Relaxed structures: Na2ThBr6

In Na2ThBr6, a fraction x of the Br atoms was replaced by Cl. Every composition used one cell of 9 atoms with 6 of these sites, and the atoms and the lattice relaxed.

Na2ThBr6 (P-31m), relaxed in LDA (VASP):
{"group": "P-31m", "cell": {"a": 7.17, "c": 6.167}, "sites": [["Br", "6k", 0, 0.3246, 0.2579], ["Na", "2c", "1/3", "2/3", 0], ["Th", "1a", 0, 0, 0]]}

Na2ThBr6 (P-31m), relaxed in vdW-DF2 (VASP):
{"group": "P-31m", "cell": {"a": 7.514, "c": 6.478}, "sites": [["Br", "6k", 0, 0.3229, 0.2512], ["Na", "2c", "1/3", "2/3", 0], ["Th", "1a", 0, 0, 0]]}

Na2ThBr6 (P-31m), relaxed in r2SCAN+D3(BJ)-ATM (our DFT code):
{"group": "P-31m", "cell": {"a": 7.35, "c": 6.402}, "sites": [["Br", "6k", 0, 0.3218, 0.2488], ["Na", "2c", "1/3", "2/3", 0], ["Th", "1a", 0, 0, 0]]}

Na2ThBr5Cl (Cm), relaxed in rVV10 (our DFT code):
{"group": "Cm", "cell": {"a": 7.296, "b": 12.69, "c": 6.251, "beta": 90.99}, "sites": [["Br", "2a", 0.1774, 0.5, 0.2549], ["Br", "4b", 0.1671, 0.1633, 0.2598], ["Br", "4b", 0.3372, 0.3382, 0.7379], ["Cl", "2a", 0.3144, 0, 0.7676], ["Na", "4b", 0.4981, 0.1644, 0.9908], ["Th", "2a", 0.0035, 0, 0.0008]]}

Na2ThBr5Cl (Cm), relaxed in r2SCAN+D3(BJ)-ATM (our DFT code):
{"group": "Cm", "cell": {"a": 7.295, "b": 12.677, "c": 6.353, "beta": 91.04}, "sites": [["Br", "2a", 0.1802, 0.5, 0.2467], ["Br", "4b", 0.1656, 0.1624, 0.251], ["Br", "4b", 0.3378, 0.3392, 0.7458], ["Cl", "2a", 0.3131, 0, 0.7758], ["Na", "4b", 0.4983, 0.1646, 0.992], ["Th", "2a", 0.0034, 0, 0]]}

Na2ThBr5Cl (Cm), relaxed in HSE06+D3(BJ) (our DFT code):
{"group": "Cm", "cell": {"a": 7.201, "b": 12.531, "c": 6.159, "beta": 90.88}, "sites": [["Br", "2a", 0.1776, 0.5, 0.2538], ["Br", "4b", 0.1666, 0.1629, 0.2584], ["Br", "4b", 0.3373, 0.3384, 0.7396], ["Cl", "2a", 0.3141, 0, 0.7672], ["Na", "4b", 0.4984, 0.1646, 0.9913], ["Th", "2a", 0.0036, 0, 0.0004]]}

Na2ThBr3Cl3 (P31m), relaxed in rVV10 (our DFT code):
{"group": "P31m", "cell": {"a": 7.227, "c": 6.054}, "sites": [["Br", "3c", 0, 0.6673, 0.7367], ["Cl", "3c", 0, 0.3147, 0.2449], ["Na", "2b", "1/3", "2/3", 0.0291], ["Th", "1a", 0, 0, 0.9968]]}

Na2ThBr3Cl3 (P31m), relaxed in LDA (VASP):
{"group": "P31m", "cell": {"a": 7.053, "c": 5.922}, "sites": [["Br", "3c", 0, 0.6668, 0.7366], ["Cl", "3c", 0, 0.3162, 0.2463], ["Na", "2b", "1/3", "2/3", 0.0264], ["Th", "1a", 0, 0, 0.9987]]}

Na2ThBr3Cl3 (P31m), relaxed in vdW-DF2 (VASP):
{"group": "P31m", "cell": {"a": 7.353, "c": 6.193}, "sites": [["Br", "3c", 0, 0.6687, 0.7409], ["Cl", "3c", 0, 0.315, 0.2403], ["Na", "2b", "1/3", "2/3", 0.0294], ["Th", "1a", 0, 0, 0.9977]]}

Na2ThBr3Cl3 (P31m), relaxed in r2SCAN+D3(BJ)-ATM (our DFT code):
{"group": "P31m", "cell": {"a": 7.22, "c": 6.157}, "sites": [["Br", "3c", 0, 0.6706, 0.7455], ["Cl", "3c", 0, 0.3141, 0.2379], ["Na", "2b", "1/3", "2/3", 0.0248], ["Th", "1a", 0, 0, 0]]}

Na2ThBr3Cl3 (P31m), relaxed in HSE06+D3(BJ) (our DFT code):
{"group": "P31m", "cell": {"a": 7.147, "c": 5.975}, "sites": [["Br", "3c", 0, 0.6681, 0.7385], ["Cl", "3c", 0, 0.3141, 0.2437], ["Na", "2b", "1/3", "2/3", 0.0281], ["Th", "1a", 0, 0, 0.9972]]}

Na2ThBrCl5 (Cm), relaxed in rVV10 (our DFT code):
{"group": "Cm", "cell": {"a": 7.156, "b": 12.337, "c": 5.934, "beta": 90.92}, "sites": [["Br", "2a", 0.3336, 0, 0.2743], ["Cl", "2a", 0.177, 0.5, 0.7494], ["Cl", "4b", 0.1562, 0.1599, 0.7536], ["Cl", "4b", 0.3391, 0.3382, 0.2441], ["Na", "4b", 0.001, 0.3314, 0.9895], ["Th", "2a", 0.4967, 0.5, 0.002]]}

Na2ThBrCl5 (Cm), relaxed in r2SCAN+D3(BJ)-ATM (our DFT code):
{"group": "Cm", "cell": {"a": 7.141, "b": 12.324, "c": 6.042, "beta": 91.0}, "sites": [["Br", "2a", 0.1689, 0.5, 0.7335], ["Cl", "2a", 0.3228, 0, 0.2429], ["Cl", "4b", 0.1596, 0.1609, 0.7641], ["Cl", "4b", 0.3441, 0.3409, 0.2392], ["Na", "4b", 0.4989, 0.1685, 0.0088], ["Th", "2a", 0.0032, 0, 0.9994]]}

Na2ThBrCl5 (Cm), relaxed in HSE06+D3(BJ) (our DFT code):
{"group": "Cm", "cell": {"a": 7.09, "b": 12.215, "c": 5.86, "beta": 90.88}, "sites": [["Br", "2a", 0.1671, 0.5, 0.7284], ["Cl", "2a", 0.3218, 0, 0.2492], ["Cl", "4b", 0.1604, 0.1615, 0.7567], ["Cl", "4b", 0.3444, 0.3406, 0.2451], ["Na", "4b", 0.4991, 0.1684, 0.0105], ["Th", "2a", 0.0034, 0, 0.9977]]}

Na2ThCl6 (P-31m), relaxed in rVV10 (our DFT code):
{"group": "P-31m", "cell": {"a": 7.093, "c": 5.823}, "sites": [["Cl", "6k", 0, 0.3232, 0.2512], ["Na", "2c", "1/3", "2/3", 0], ["Th", "1a", 0, 0, 0]]}

Na2ThCl6 (P-31m), relaxed in vdW-DF2 (VASP):
{"group": "P-31m", "cell": {"a": 7.184, "c": 5.921}, "sites": [["Cl", "6k", 0, 0.3235, 0.2487], ["Na", "2c", "1/3", "2/3", 0], ["Th", "1a", 0, 0, 0]]}

Na2ThCl6 (P-31m), relaxed in r2SCAN+D3(BJ)-ATM (our DFT code):
{"group": "P-31m", "cell": {"a": 7.081, "c": 5.929}, "sites": [["Cl", "6k", 0, 0.3216, 0.2437], ["Na", "2c", "1/3", "2/3", 0], ["Th", "1a", 0, 0, 0]]}

Na2ThCl6 (P-31m), relaxed in HSE06+D3(BJ) (our DFT code):
{"group": "P-31m", "cell": {"a": 7.031, "c": 5.759}, "sites": [["Cl", "6k", 0, 0.3221, 0.2496], ["Na", "2c", "1/3", "2/3", 0], ["Th", "1a", 0, 0, 0]]}
